Relaxed crystal structures

Pb3Bi2Ge3O12 (P63/m), relaxed in r2SCAN:
{"group": "P6_3/m", "cell": {"a": 10.139, "c": 7.042}, "sites": [["Pb", "6h", 0.0239, 0.2595, 0.25], ["Bi", "4f", "1/3", "2/3", 0.5088], ["Ge", "6h", 0.0256, 0.6094, 0.25], ["O", "6h", 0.1315, 0.5131, 0.25], ["O", "6h", 0.519, 0.3485, 0.25], ["O", "12i", 0.0937, 0.7263, 0.0492]]}

Pb3Bi2Si3O12 (P63/m), relaxed in r2SCAN:
{"group": "P6_3/m", "cell": {"a": 9.814, "c": 7.026}, "sites": [["Pb", "6h", 0.0197, 0.2544, 0.25], ["Bi", "4f", "1/3", "2/3", 0.5081], ["Si", "6h", 0.0269, 0.6114, 0.25], ["O", "6h", 0.1254, 0.5157, 0.25], ["O", "6h", 0.5118, 0.3496, 0.25], ["O", "12i", 0.0876, 0.7231, 0.0619]]}

KPbO(BO3) (Pnma), relaxed in r2SCAN:
{"group": "Pnma", "cell": {"a": 6.725, "b": 6.611, "c": 8.922}, "sites": [["Pb", "4a", 0, 0, 0], ["K", "4c", 0.007, 0.25, 0.6062], ["B", "4c", 0.7492, 0.25, 0.2377], ["O", "4c", 0.9032, 0.25, 0.8796], ["O", "4c", 0.1927, 0.25, 0.1095], ["O", "8d", 0.7717, 0.0649, 0.171]]}

RbPbO(BO3) (Pnma), relaxed in r2SCAN:
{"group": "Pnma", "cell": {"a": 7.067, "b": 6.614, "c": 8.906}, "sites": [["Pb", "4a", 0, 0, 0], ["Rb", "4c", 0.0116, 0.25, 0.5982], ["B", "4c", 0.7587, 0.25, 0.2421], ["O", "4c", 0.9048, 0.25, 0.8822], ["O", "4c", 0.1862, 0.25, 0.1096], ["O", "8d", 0.789, 0.0646, 0.1778]]}

NaPbO(BO3) (Pnma), relaxed in r2SCAN:
{"group": "Pnma", "cell": {"a": 6.523, "b": 6.607, "c": 8.421}, "sites": [["Pb", "4a", 0, 0, 0], ["Na", "4c", 0.0041, 0.25, 0.6505], ["B", "4c", 0.8361, 0.25, 0.2989], ["O", "4c", 0.8501, 0.25, 0.9023], ["O", "4c", 0.2442, 0.25, 0.0482], ["O", "8d", 0.878, 0.0644, 0.2361]]}

BaPbBeO4 (Pnma), relaxed in r2SCAN:
{"group": "Pnma", "cell": {"a": 6.58, "b": 6.763, "c": 9.26}, "sites": [["Pb", "4a", 0, 0, 0], ["Ba", "4c", 0.0046, 0.25, 0.6074], ["Be", "4c", 0.7313, 0.25, 0.2241], ["O", "4c", 0.9053, 0.25, 0.8741], ["O", "4c", 0.1822, 0.25, 0.1102], ["O", "8d", 0.745, 0.0511, 0.1411]]}

KPbO(BO3) (P21/m), relaxed in r2SCAN:
{"group": "P2_1/m", "cell": {"a": 4.866, "b": 6.674, "c": 6.76, "beta": 111.15}, "sites": [["Pb", "2a", 0, 0, 0], ["K", "2e", 0.3302, 0.25, 0.5651], ["B", "2e", 0.5746, 0.25, 0.1905], ["O", "2e", -0.0169, 0.25, 0.8032], ["O", "2e", 0.8557, 0.25, 0.1788], ["O", "4f", 0.4512, 0.0692, 0.2053]]}

K2Pb2Si2O9 (Cmcm), relaxed in r2SCAN:
{"group": "Cmcm", "cell": {"a": 6.602, "b": 9.546, "c": 13.973}, "sites": [["Pb", "8d", 0.25, 0.25, 0], ["K", "4c", 0, 0.3222, 0.25], ["K", "4c", 0, 0.6632, 0.25], ["Si", "8f", 0, 0.9803, 0.1394], ["O", "4c", 0, 0.0419, 0.25], ["O", "16h", 0.295, 0.3894, 0.1263], ["O", "8f", 0, 0.1266, 0.0768], ["O", "8f", 0, 0.6407, 0.0505]]}

Na2Pb2Si2O9 (Cmcm), relaxed in r2SCAN:
{"group": "Cmcm", "cell": {"a": 6.461, "b": 9.401, "c": 13.612}, "sites": [["Pb", "8d", 0.25, 0.25, 0], ["Na", "4c", 0, 0.337, 0.25], ["Na", "4c", 0, 0.6987, 0.25], ["Si", "8f", 0, 0.9803, 0.1425], ["O", "4c", 0, 0.0616, 0.25], ["O", "16h", 0.2915, 0.3841, 0.1356], ["O", "8f", 0, 0.1185, 0.0689], ["O", "8f", 0, 0.6376, 0.056]]}

K2Pb2Ge2O9 (Cmcm), relaxed in r2SCAN:
{"group": "Cmcm", "cell": {"a": 6.669, "b": 9.944, "c": 14.151}, "sites": [["Pb", "8d", 0.25, 0.25, 0], ["K", "4c", 0, 0.3172, 0.25], ["K", "4c", 0, 0.6577, 0.25], ["Ge", "8f", 0, 0.9755, 0.1358], ["O", "4c", 0, 0.0514, 0.25], ["O", "16h", 0.2815, 0.3807, 0.1269], ["O", "8f", 0, 0.1256, 0.0681], ["O", "8f", 0, 0.6466, 0.0511]]}

Rb2Pb2Ge2O9 (Cmcm), relaxed in r2SCAN:
{"group": "Cmcm", "cell": {"a": 6.724, "b": 10.054, "c": 14.387}, "sites": [["Pb", "8d", 0.25, 0.25, 0], ["Rb", "4c", 0, 0.3126, 0.25], ["Rb", "4c", 0, 0.6507, 0.25], ["Ge", "8f", 0, 0.9764, 0.1341], ["O", "4c", 0, 0.0404, 0.25], ["O", "16h", 0.283, 0.3841, 0.1216], ["O", "8f", 0, 0.1293, 0.0723], ["O", "8f", 0, 0.6489, 0.0489]]}

Pb3Bi2Si3O12 (P21), relaxed in r2SCAN:
{"group": "P2_1", "cell": {"a": 9.715, "b": 7.174, "c": 9.962, "beta": 120.3}, "sites": [["Bi", "2a", 0.3537, 0.535, 0.6873], ["Pb", "2a", 0.3369, 0.0165, 0.6745], ["Bi", "2a", 0.0234, 0.2443, 0.2759], ["Pb", "2a", 0.7498, 0.2417, 0.7592], ["Pb", "2a", 0.2341, 0.249, 0.9844], ["Si", "2a", 0.0101, 0.2623, 0.6123], ["Si", "2a", 0.3784, 0.2651, 0.4006], ["Si", "2a", 0.5912, 0.2657, 0.9758], ["O", "2a", 0.1053, 0.2714, 0.513], ["O", "2a", 0.4901, 0.2776, 0.5893], ["O", "2a", 0.3959, 0.2691, 0.8899], ["O", "2a", 0.4839, 0.2481, 0.3162], ["O", "2a", 0.6709, 0.2507, 0.1646], ["O", "2a", 0.8201, 0.2472, 0.4924], ["O", "2a", 0.0817, 0.0872, 0.732], ["O", "2a", 0.2503, 0.0929, 0.3534], ["O", "2a", 0.6481, 0.094, 0.9086], ["O", "2a", 0.0637, 0.4542, 0.7158], ["O", "2a", 0.2573, 0.4433, 0.3399], ["O", "2a", 0.6309, 0.4601, 0.9163]]}

Pb3Bi2Si3O12 (P21), relaxed in r2SCAN:
{"group": "P2_1", "cell": {"a": 9.635, "b": 7.263, "c": 9.749, "beta": 118.71}, "sites": [["Pb", "2a", 0.3389, 0.515, 0.6762], ["Pb", "2a", 0.3261, -0.001, 0.6762], ["Bi", "2a", 0.0079, 0.232, 0.264], ["Bi", "2a", 0.7355, 0.2333, 0.7402], ["Pb", "2a", 0.2476, 0.2337, 1.0046], ["Si", "2a", 0.0065, 0.2613, 0.6194], ["Si", "2a", 0.3788, 0.265, 0.3887], ["Si", "2a", 0.6133, 0.2576, 0.9819], ["O", "2a", 0.0853, 0.2628, 0.5018], ["O", "2a", 0.4951, 0.2598, 0.5794], ["O", "2a", 0.424, 0.2481, 0.9205], ["O", "2a", 0.4808, 0.2563, 0.297], ["O", "2a", 0.7125, 0.2541, 0.1735], ["O", "2a", 0.8145, 0.2566, 0.5168], ["O", "2a", 0.0804, 0.0879, 0.7375], ["O", "2a", 0.2494, 0.0984, 0.3405], ["O", "2a", 0.6672, 0.0891, 0.9046], ["O", "2a", 0.0667, 0.4502, 0.7243], ["O", "2a", 0.2706, 0.4513, 0.3482], ["O", "2a", 0.6551, 0.4366, 0.9071]]}

Pb2Th5O12 (C2/m), relaxed in PBEsol:
{"group": "C2/m", "cell": {"a": 17.051, "b": 3.892, "c": 10.001, "beta": 113.02}, "sites": [["Pb", "4i", 0.1336, 0, 0.9338], ["Th", "4i", 0.2874, 0, 0.3707], ["Th", "4i", 0.4288, 0, 0.7861], ["Th", "2c", 0, 0, 0.5], ["O", "4i", 0.4306, 0, 0.5394], ["O", "4i", 0.5707, 0, 0.9703], ["O", "4i", 0.7132, 0, 0.4011], ["O", "4i", 0.8508, 0, 0.8073], ["O", "4i", 0.0013, 0, 0.2518], ["O", "4i", 0.1474, 0, 0.6712]]}

Pb2Th5O12 (I4/mmm), relaxed in PBEsol:
{"group": "I4/mmm", "cell": {"a": 3.946, "c": 37.943}, "sites": [["Th", "2a", 0, 0, 0], ["Th", "4e", 0, 0, 0.427], ["Th", "4e", 0, 0, 0.1461], ["Pb", "4e", 0, 0, 0.2861], ["O", "8g", 0, 0.5, 0.0365], ["O", "8g", 0, 0.5, 0.1096], ["O", "8g", 0, 0.5, 0.1824]]}

Pb2Th5O12 (C2/m), relaxed in PBEsol:
{"group": "C2/m", "cell": {"a": 20.546, "b": 3.915, "c": 17.092, "beta": 117.03}, "sites": [["Pb", "4i", 0.1098, 0, 0.0502], ["Pb", "4i", 0.3324, 0, 0.1237], ["Th", "4i", 0.5498, 0, 0.1896], ["Th", "4i", 0.7575, 0, 0.2515], ["Th", "4i", 0.9703, 0, 0.3239], ["Th", "4i", 0.183, 0, 0.3962], ["Th", "4i", 0.3936, 0, 0.4634], ["O", "4i", 0.6339, 0, 0.1326], ["O", "4i", 0.8504, 0, 0.2015], ["O", "4i", 0.0638, 0, 0.277], ["O", "4i", 0.2728, 0, 0.3425], ["O", "4i", 0.485, 0, 0.411], ["O", "4i", 0.697, 0, 0.4824], ["O", "4i", 0.9084, 0, 0.5505], ["O", "4i", 0.121, 0, 0.625], ["O", "4i", 0.3334, 0, 0.6936], ["O", "4i", 0.5432, 0, 0.767], ["O", "4i", 0.7565, 0, 0.8326], ["O", "4i", 0.9784, 0, 0.8991]]}

Pb2Th5O12 (C2/m), relaxed in PBEsol:
{"group": "C2/m", "cell": {"a": 28.303, "b": 3.915, "c": 11.124, "beta": 99.61}, "sites": [["Pb", "4i", 0.1445, 0, 0.0887], ["Pb", "4i", 0.2878, 0, 0.1614], ["Th", "4i", 0.4344, 0, 0.2229], ["Th", "4i", 0.5735, 0, 0.2845], ["Th", "4i", 0.7158, 0, 0.3584], ["Th", "4i", 0.8583, 0, 0.4284], ["Th", "2c", 0, 0, 0.5], ["Th", "2a", 0, 0, 0], ["O", "4i", 0.5022, 0, 0.1259], ["O", "4i", 0.6451, 0, 0.2018], ["O", "4i", 0.7894, 0, 0.2705], ["O", "4i", 0.9317, 0, 0.3467], ["O", "4i", 0.0718, 0, 0.4092], ["O", "4i", 0.214, 0, 0.4848], ["O", "4i", 0.3572, 0, 0.5502], ["O", "4i", 0.4992, 0, 0.6251], ["O", "4i", 0.6384, 0, 0.7026], ["O", "4i", 0.7815, 0, 0.7607], ["O", "4i", 0.9285, 0, 0.8401], ["O", "4i", 0.0688, 0, 0.8977]]}

Pb2Th5O12 (C2/m), relaxed in PBEsol:
{"group": "C2/m", "cell": {"a": 17.084, "b": 3.914, "c": 19.733, "beta": 112.59}, "sites": [["Pb", "4i", 0.0627, 0, 0.8613], ["Pb", "4i", 0.2053, 0, 0.0773], ["Th", "4i", 0.3567, 0, 0.2952], ["Th", "4i", 0.9317, 0, 0.6441], ["Th", "4i", 0.7838, 0, 0.4305], ["Th", "4i", 0.643, 0, 0.2164], ["Th", "2d", 0, 0.5, 0.5], ["Th", "2b", 0, 0.5, 0], ["O", "4i", 0.4991, 0, 0.3775], ["O", "4i", 0.6433, 0, 0.5877], ["O", "4i", 0.7785, 0, 0.7975], ["O", "4i", 0.9266, 0, 0.0123], ["O", "4i", 0.0742, 0, 0.2348], ["O", "4i", 0.2137, 0, 0.4467], ["O", "4i", 0.3601, 0, 0.6592], ["O", "4i", 0.4979, 0, 0.8757], ["O", "4i", 0.6449, 0, 0.095], ["O", "4i", 0.7834, 0, 0.3101], ["O", "4i", 0.9285, 0, 0.5181], ["O", "4i", 0.0778, 0, 0.727]]}

Pb2Th5O12 (C2/m), relaxed in r2SCAN:
{"group": "C2/m", "cell": {"a": 28.507, "b": 3.941, "c": 11.229, "beta": 99.61}, "sites": [["Pb", "4i", 0.1446, 0, 0.0908], ["Pb", "4i", 0.2876, 0, 0.163], ["Th", "4i", 0.4344, 0, 0.223], ["Th", "4i", 0.5736, 0, 0.2846], ["Th", "4i", 0.7159, 0, 0.3588], ["Th", "4i", 0.8582, 0, 0.428], ["Th", "2c", 0, 0, 0.5], ["Th", "2a", 0, 0, 0], ["O", "4i", 0.5024, 0, 0.1259], ["O", "4i", 0.6452, 0, 0.2026], ["O", "4i", 0.7893, 0, 0.2707], ["O", "4i", 0.9316, 0, 0.3472], ["O", "4i", 0.0718, 0, 0.4087], ["O", "4i", 0.214, 0, 0.485], ["O", "4i", 0.3572, 0, 0.5492], ["O", "4i", 0.4992, 0, 0.6252], ["O", "4i", 0.6387, 0, 0.7037], ["O", "4i", 0.7815, 0, 0.7598], ["O", "4i", 0.9279, 0, 0.8403], ["O", "4i", 0.0686, 0, 0.8971]]}
